Relaxed surfaces of IrB (Pnma)

Miller indices refer to the conventional cell with roughly a = 4.4 Å, b = 2.9 Å, c = 7.0 Å. A slab's termination, or an adsorbate's site, needn't be the most stable one. Unless it was free, the lattice is the bulk crystal's, which may come from another functional.

A (011) slab (16 B and 16 Ir atoms), relaxed in r2SCAN:
32
Lattice="4.3978 0 0 0 7.5393 0 0 0 23.3059" pbc="T T F"
B 3.814 1.173 7.351
B 2.783 4.943 7.351
Ir 1.517 1.612 7.471
Ir 0.682 5.381 7.471
Ir 3.724 3.146 8.042
Ir 2.872 6.916 8.042
B 1.635 3.64 8.144
B 0.564 7.409 8.144
B 3.853 0.036 9.81
B 2.744 3.805 9.81
Ir 1.512 0.565 10.048
Ir 0.687 4.335 10.048
Ir 3.722 2.081 10.662
Ir 2.875 5.85 10.662
B 1.646 2.613 10.862
B 0.553 6.382 10.862
B 2.752 2.763 12.444
B 3.845 6.533 12.444
Ir 0.676 3.295 12.644
Ir 1.523 7.065 12.644
Ir 3.711 1.041 13.258
Ir 2.886 4.811 13.258
B 1.654 1.571 13.496
B 0.545 5.34 13.496
B 2.763 1.736 15.162
B 3.834 5.506 15.162
Ir 0.674 2.23 15.264
Ir 1.525 5.999 15.264
Ir 2.881 3.764 15.835
Ir 3.716 7.534 15.835
B 1.615 0.433 15.955
B 0.584 4.203 15.955

A (011) slab with H2O added as an adsorbate (32 B, 2 H, 32 Ir and 1 O atoms), relaxed in r2SCAN with the first 32 atoms held:
67
Lattice="4.3978 7.5393 0 -4.3978 7.5393 0 0 0 23.3059" pbc="T T F"
B -0.584 1.173 6.101
B -1.615 4.943 6.101
B 2.783 4.943 6.101
B -0.584 8.713 6.101
Ir 0.682 5.381 6.221
Ir -2.881 9.151 6.221
Ir 1.517 9.151 6.221
Ir 0.682 12.921 6.221
Ir -0.674 3.146 6.792
Ir -1.525 6.916 6.792
Ir 2.872 6.916 6.792
Ir -0.674 10.686 6.792
B 1.635 3.64 6.894
B -3.834 7.409 6.894
B 0.564 7.409 6.894
B 1.635 11.179 6.894
B -1.654 3.805 8.56
B -0.545 7.575 8.56
B 3.853 7.575 8.56
B -1.654 11.345 8.56
Ir 0.687 4.335 8.798
Ir -2.886 8.105 8.798
Ir 1.512 8.105 8.798
Ir 0.687 11.874 8.798
Ir -0.676 2.081 9.412
Ir -1.523 5.85 9.412
Ir 2.875 5.85 9.412
Ir -0.676 9.62 9.412
B 0.553 6.382 9.612
B -2.752 10.152 9.612
B 1.646 10.152 9.612
B 0.553 13.921 9.612
B -0.555 6.526 11.194
B -1.644 10.302 11.193
B 2.754 10.312 11.196
B -0.554 14.071 11.194
Ir 0.675 3.291 11.396
Ir -2.877 7.061 11.394
Ir 1.525 7.064 11.393
Ir 0.676 10.834 11.397
Ir -1.512 4.808 12.034
Ir -0.685 8.575 12.006
Ir 3.711 8.589 12.008
Ir -1.513 12.349 12.007
B -2.739 9.103 12.236
B 1.653 9.116 12.249
B 0.548 5.336 12.25
B 0.545 12.876 12.25
B -0.561 5.5 13.898
B -1.628 9.26 13.912
B 2.758 9.293 13.888
B -0.583 13.04 13.925
Ir 0.688 2.222 14
Ir -2.886 5.988 14.025
Ir 1.535 6.001 14.014
Ir 0.658 9.772 14.014
Ir -0.692 7.514 14.591
Ir 3.72 7.548 14.571
Ir -1.531 11.289 14.592
Ir -1.495 3.781 14.653
B 0.623 4.204 14.701
B -2.791 7.961 14.721
B 1.619 7.978 14.692
B 0.554 11.746 14.695
H -1.03 2.064 16.611
O -1.59 2.853 16.707
H 1.905 10.043 16.762

A (011) slab with NH3 added as an adsorbate (32 B, 3 H, 32 Ir and 1 N atoms), relaxed in r2SCAN with the first 32 atoms held:
68
Lattice="4.3978 7.5393 0 -4.3978 7.5393 0 0 0 23.3059" pbc="T T F"
B -0.584 1.173 6.101
B -1.615 4.943 6.101
B 2.783 4.943 6.101
B -0.584 8.713 6.101
Ir 0.682 5.381 6.221
Ir -2.881 9.151 6.221
Ir 1.517 9.151 6.221
Ir 0.682 12.921 6.221
Ir -0.674 3.146 6.792
Ir -1.525 6.916 6.792
Ir 2.872 6.916 6.792
Ir -0.674 10.686 6.792
B 1.635 3.64 6.894
B -3.834 7.409 6.894
B 0.564 7.409 6.894
B 1.635 11.179 6.894
B -1.654 3.805 8.56
B -0.545 7.575 8.56
B 3.853 7.575 8.56
B -1.654 11.345 8.56
Ir 0.687 4.335 8.798
Ir -2.886 8.105 8.798
Ir 1.512 8.105 8.798
Ir 0.687 11.874 8.798
Ir -0.676 2.081 9.412
Ir -1.523 5.85 9.412
Ir 2.875 5.85 9.412
Ir -0.676 9.62 9.412
B 0.553 6.382 9.612
B -2.752 10.152 9.612
B 1.646 10.152 9.612
B 0.553 13.921 9.612
B -0.557 6.542 11.201
B -1.645 10.294 11.193
B 2.752 10.302 11.195
B -0.554 14.069 11.193
Ir 0.674 3.293 11.394
Ir -2.873 7.058 11.398
Ir 1.521 7.062 11.399
Ir 0.677 10.83 11.393
Ir -1.512 4.818 12.013
Ir -0.685 8.579 12.03
Ir 3.712 8.577 12.003
Ir -1.514 12.342 12.005
B -2.746 9.102 12.248
B 0.54 12.87 12.239
B 0.543 5.345 12.252
B 1.652 9.104 12.25
B -0.558 5.516 13.908
B -1.635 9.267 13.891
B 2.782 9.264 13.918
B -0.569 13.021 13.911
Ir 0.664 2.224 14.012
Ir -2.888 5.985 14.003
Ir 1.544 5.996 14.011
Ir 0.684 9.749 14.027
Ir -1.523 3.766 14.565
Ir 3.731 7.512 14.591
Ir -1.507 11.278 14.593
B 0.581 4.199 14.692
Ir -0.705 7.544 14.678
B -2.827 7.97 14.702
B 1.648 7.971 14.69
B 0.595 11.718 14.721
N -0.637 6.725 16.673
H -1.397 6.061 16.797
H 0.241 6.228 16.799
H -0.708 7.455 17.372

A (011) slab with NH3 added as an adsorbate (32 B, 3 H, 32 Ir and 1 N atoms), relaxed in r2SCAN with the first 32 atoms held:
68
Lattice="4.3978 7.5393 0 -4.3978 7.5393 0 0 0 23.3059" pbc="T T F"
B -0.584 1.173 6.101
B -1.615 4.943 6.101
B 2.783 4.943 6.101
B -0.584 8.713 6.101
Ir 0.682 5.381 6.221
Ir -2.881 9.151 6.221
Ir 1.517 9.151 6.221
Ir 0.682 12.921 6.221
Ir -0.674 3.146 6.792
Ir -1.525 6.916 6.792
Ir 2.872 6.916 6.792
Ir -0.674 10.686 6.792
B 1.635 3.64 6.894
B -3.834 7.409 6.894
B 0.564 7.409 6.894
B 1.635 11.179 6.894
B -1.654 3.805 8.56
B -0.545 7.575 8.56
B 3.853 7.575 8.56
B -1.654 11.345 8.56
Ir 0.687 4.335 8.798
Ir -2.886 8.105 8.798
Ir 1.512 8.105 8.798
Ir 0.687 11.874 8.798
Ir -0.676 2.081 9.412
Ir -1.523 5.85 9.412
Ir 2.875 5.85 9.412
Ir -0.676 9.62 9.412
B 0.553 6.382 9.612
B -2.752 10.152 9.612
B 1.646 10.152 9.612
B 0.553 13.921 9.612
B -0.554 6.534 11.195
B -1.65 10.299 11.194
B 2.751 10.309 11.193
B -0.552 14.076 11.195
Ir 0.676 3.294 11.391
Ir -2.875 7.066 11.396
Ir 1.526 7.062 11.391
Ir 0.673 10.835 11.39
Ir -1.521 4.814 12.011
Ir -0.693 8.579 12.011
Ir 3.712 8.586 12.003
Ir -1.503 12.344 12.003
B 0.543 5.33 12.238
B 1.655 9.109 12.236
B -2.747 9.101 12.268
B 0.553 12.886 12.259
B -0.561 5.475 13.909
B -1.661 9.223 13.946
B 2.752 9.267 13.903
B -0.553 13.028 13.91
Ir 0.663 2.208 14.024
Ir -2.87 6.021 14.049
Ir 1.53 5.953 14.002
Ir 0.669 9.77 13.999
Ir -0.619 7.501 14.537
Ir -1.532 3.755 14.586
Ir 3.682 7.511 14.559
Ir -1.514 11.279 14.577
B 0.58 4.167 14.702
B 1.599 7.944 14.672
B 0.594 11.751 14.706
B -2.738 8.006 15.011
N -2.771 8.259 16.618
H -3.686 8.598 16.917
H -2.065 8.956 16.858
H -2.556 7.393 17.108
